Relaxed surfaces of TaHf2GaO8 (I-42m)

Miller indices refer to the conventional cell with roughly a = 5.0 Å, c = 10.2 Å. A slab's termination, or an adsorbate's site, needn't be the most stable one. Unless it was free, the lattice is the bulk crystal's, which may come from another functional.

A (001) slab (2 Ga, 4 Hf, 16 O and 2 Ta atoms), relaxed in r2SCAN with the first 8 atoms held:
24
Lattice="4.9756 0 0 0 4.9756 0 0 0 24.5234" pbc="T T F"
Hf 2.488 0 10.958
Hf 0 2.488 10.958
O 3.992 0.984 11.905
O 0.984 3.992 11.905
O 1.336 1.336 12.619
O 3.64 3.64 12.619
Ta 0 0 13.517
Ga 2.488 2.488 13.517
O 1.321 1.321 7.499
O 3.655 3.655 7.499
Ga 0 0 8.126
Ta 2.488 2.488 8.448
O 3.848 1.127 9.11
O 1.127 3.848 9.11
O 1.531 1.531 10.083
O 3.445 3.445 10.083
O 3.665 1.311 14.37
O 1.311 3.665 14.37
O 1.033 1.033 15.197
O 3.942 3.942 15.197
Hf 2.488 0 16.091
Hf 0 2.488 16.091
O 3.637 1.339 17.036
O 1.339 3.637 17.036

A (100) slab (5 Ga, 10 Hf, 40 O and 5 Ta atoms), relaxed in r2SCAN:
60
Lattice="4.9756 0 0 0 10.2373 0 0 0 27.2551" pbc="T T F"
O 3.783 0.982 7.6
O 1.193 9.255 7.6
O 3.902 3.872 7.723
O 1.073 6.365 7.723
Ga 0 5.119 8.54
Ta 0 0 8.633
Hf 2.871 2.543 8.673
Hf 2.105 7.695 8.673
O 1.028 1.583 9.311
O 3.947 8.655 9.311
O 1.277 4.203 9.643
O 3.699 6.034 9.643
O 3.679 1.01 10.118
O 1.296 9.228 10.118
O 3.555 3.501 10.291
O 1.42 6.737 10.291
Ga 2.488 0 11.128
Hf 0.071 2.441 11.123
Ta 2.488 5.119 11.074
Hf 4.904 7.796 11.123
O 1.478 3.516 12.058
O 3.498 6.722 12.058
O 1.267 0.89 12.172
O 3.709 9.347 12.172
O 3.758 4.231 12.55
O 1.217 6.007 12.55
O 3.981 1.618 12.715
O 0.994 8.62 12.715
Ta 0 0 13.628
Hf 2.488 2.709 13.628
Ga 0 5.119 13.628
Hf 2.488 7.529 13.628
O 0.994 1.618 14.541
O 3.981 8.62 14.541
O 1.217 4.231 14.705
O 3.758 6.007 14.705
O 3.709 0.89 15.083
O 1.267 9.347 15.083
O 3.498 3.516 15.197
O 1.478 6.722 15.197
Ga 2.488 0 16.127
Hf 4.904 2.441 16.132
Hf 0.071 7.796 16.132
Ta 2.488 5.119 16.181
O 1.42 3.501 16.964
O 3.555 6.737 16.964
O 1.296 1.01 17.138
O 3.679 9.228 17.138
O 3.699 4.203 17.612
O 1.277 6.034 17.612
O 3.947 1.583 17.944
O 1.028 8.655 17.944
Ta 0 0 18.623
Hf 2.105 2.543 18.582
Hf 2.871 7.695 18.582
Ga 0 5.119 18.715
O 1.073 3.872 19.532
O 3.902 6.365 19.532
O 1.193 0.982 19.655
O 3.783 9.255 19.655

A (112) slab (4 Ga, 8 Hf, 32 O and 4 Ta atoms), relaxed in r2SCAN with the first 20 atoms held:
48
Lattice="6.2112 0 0 0 7.0366 0 0 0 25.6595" pbc="T T F"
O 4.342 0 11.08
Ta 2.225 0 11.313
Hf 5.331 1.759 11.313
Ga 2.225 3.518 11.313
Hf 5.331 5.277 11.313
O 2.966 1.889 11.822
O 2.966 5.147 11.822
O 0.562 3.518 12.146
O 0.415 0 12.361
O 5.115 2.127 13.299
O 5.115 4.909 13.299
O 2.766 0 13.373
O 2.349 3.518 13.979
Ga 0.232 0 14.212
Hf 3.338 1.759 14.212
Ta 0.232 3.518 14.212
Hf 3.338 5.277 14.212
O 0.973 1.629 14.721
O 0.973 5.407 14.721
O 4.78 0 15.046
O 2.99 2.185 7.526
O 2.99 4.851 7.526
O 0.608 0 7.575
O 0.03 3.518 7.854
Hf 1.13 1.753 8.378
Ta 4.047 3.518 8.431
Hf 1.13 5.283 8.378
Ga 4.292 0 8.704
O 5.041 1.607 8.964
O 5.041 5.429 8.964
O 2.571 0 9.28
O 2.259 3.518 9.485
O 0.906 1.386 10.392
O 0.906 5.651 10.392
O 4.681 3.518 10.463
O 4.585 3.518 15.265
O 3.092 1.357 16.206
O 0.707 3.518 16.155
O 3.092 5.679 16.206
Hf 1.355 1.858 17.03
Hf 1.355 5.178 17.03
O 0.575 0 17.241
Ta 4.553 0 17.156
Ga 4.375 3.518 17.165
O 5.334 1.92 17.531
O 5.334 5.117 17.531
O 2.535 3.518 17.832
O 3.338 0 18.453

A (103) slab (8 Ga, 16 Hf, 64 O and 8 Ta atoms), relaxed in r2SCAN with the first 30 atoms held:
96
Lattice="9.3857 0 0 2.6377 9.5953 0 0 0 26.2567" pbc="T T F"
O 8.1 1.548 11.707
O 4.996 2.402 11.736
Ta 6.902 3.263 11.721
O 9.419 6.346 11.707
O 6.314 7.199 11.736
Ta 8.221 8.061 11.721
Hf 0.89 2.335 12.425
Hf 2.209 7.133 12.425
O 8.824 3.755 12.495
O 10.143 8.552 12.495
O 2.587 3.429 12.649
O 3.906 8.226 12.649
O 2.553 0.684 13.039
O 3.872 5.481 13.039
Ga 4.264 1.408 13.128
Ga 5.583 6.206 13.128
O 6.684 4.708 13.218
O 8.003 9.506 13.218
O 6.738 2.288 13.607
O 8.057 7.085 13.607
Hf 7.638 0.48 13.832
O 9.611 0.958 13.762
Hf 8.957 5.278 13.832
O 10.93 5.756 13.762
O 4.143 2.636 14.521
O 1.039 3.489 14.55
Ta 2.945 4.351 14.535
O 5.462 7.433 14.521
O 2.358 8.287 14.55
Ta 4.264 9.148 14.535
O 6.767 7.306 7.427
O 6.04 2.249 7.614
O 2.352 0.859 7.905
O 9.787 3.28 7.863
O 6.945 4.809 7.914
O 10.84 8.068 7.856
Ga 5.916 8.871 7.88
O 7.676 9.486 8.095
Hf 7.682 3.056 8.366
O 3.902 5.976 8.375
Hf 8.771 7.768 8.376
Ta 1.374 2.143 8.945
O 8.945 1.304 8.988
Hf 5.978 6.045 9.008
O 10.104 6.06 8.957
Ta 2.464 6.98 9.017
Hf 4.997 1.583 9.128
O 5.013 8.061 9.322
O 3.389 2.815 9.379
O 7.735 6.955 9.845
O 6.646 2.198 9.975
O 9.317 8.845 10.1
O 7.974 4.108 10.224
Ga 8.217 0.291 10.328
Ga 9.529 5.053 10.39
O 1.266 3.558 10.486
O 2.565 8.339 10.453
O 5.465 4.686 10.628
O 1.45 1.103 10.753
O 2.626 5.887 10.785
O 6.968 9.526 10.849
Hf 3.557 4.074 11.009
Hf 5.064 8.936 11.133
Hf 7.457 8.258 15.128
Hf 6.206 3.332 15.261
O 3.49 0.145 15.432
O 7.886 4.467 15.445
O 9.218 9.267 15.524
O 4.848 4.822 15.598
O 7.955 1.717 15.781
O 9.255 6.511 15.752
Ga 9.661 2.481 15.92
Ga 10.982 7.254 15.888
O 2.447 5.643 16.054
O 1.133 0.833 16.156
O 2.609 3.319 16.277
O 4.109 7.983 16.401
O 5.73 2.11 16.872
O 7.103 7.381 16.942
Hf 3.705 1.915 17.085
Ta 8.462 5.393 17.219
Ta 7.209 0.519 17.309
O 9.539 3.715 17.276
Hf 5.068 6.245 17.273
O 11.011 8.46 17.268
O 6.711 5.064 17.845
Hf 3.62 9.227 17.844
Hf 2.127 4.55 17.905
O 2.872 0.464 18.151
O 8.707 0.954 18.345
Ga 6.701 8.624 18.344
O 8.361 9.448 18.323
O 3.624 5.709 18.394
O 9.798 5.824 18.429
O 3.124 3.006 18.623
O 5.155 7.733 18.792
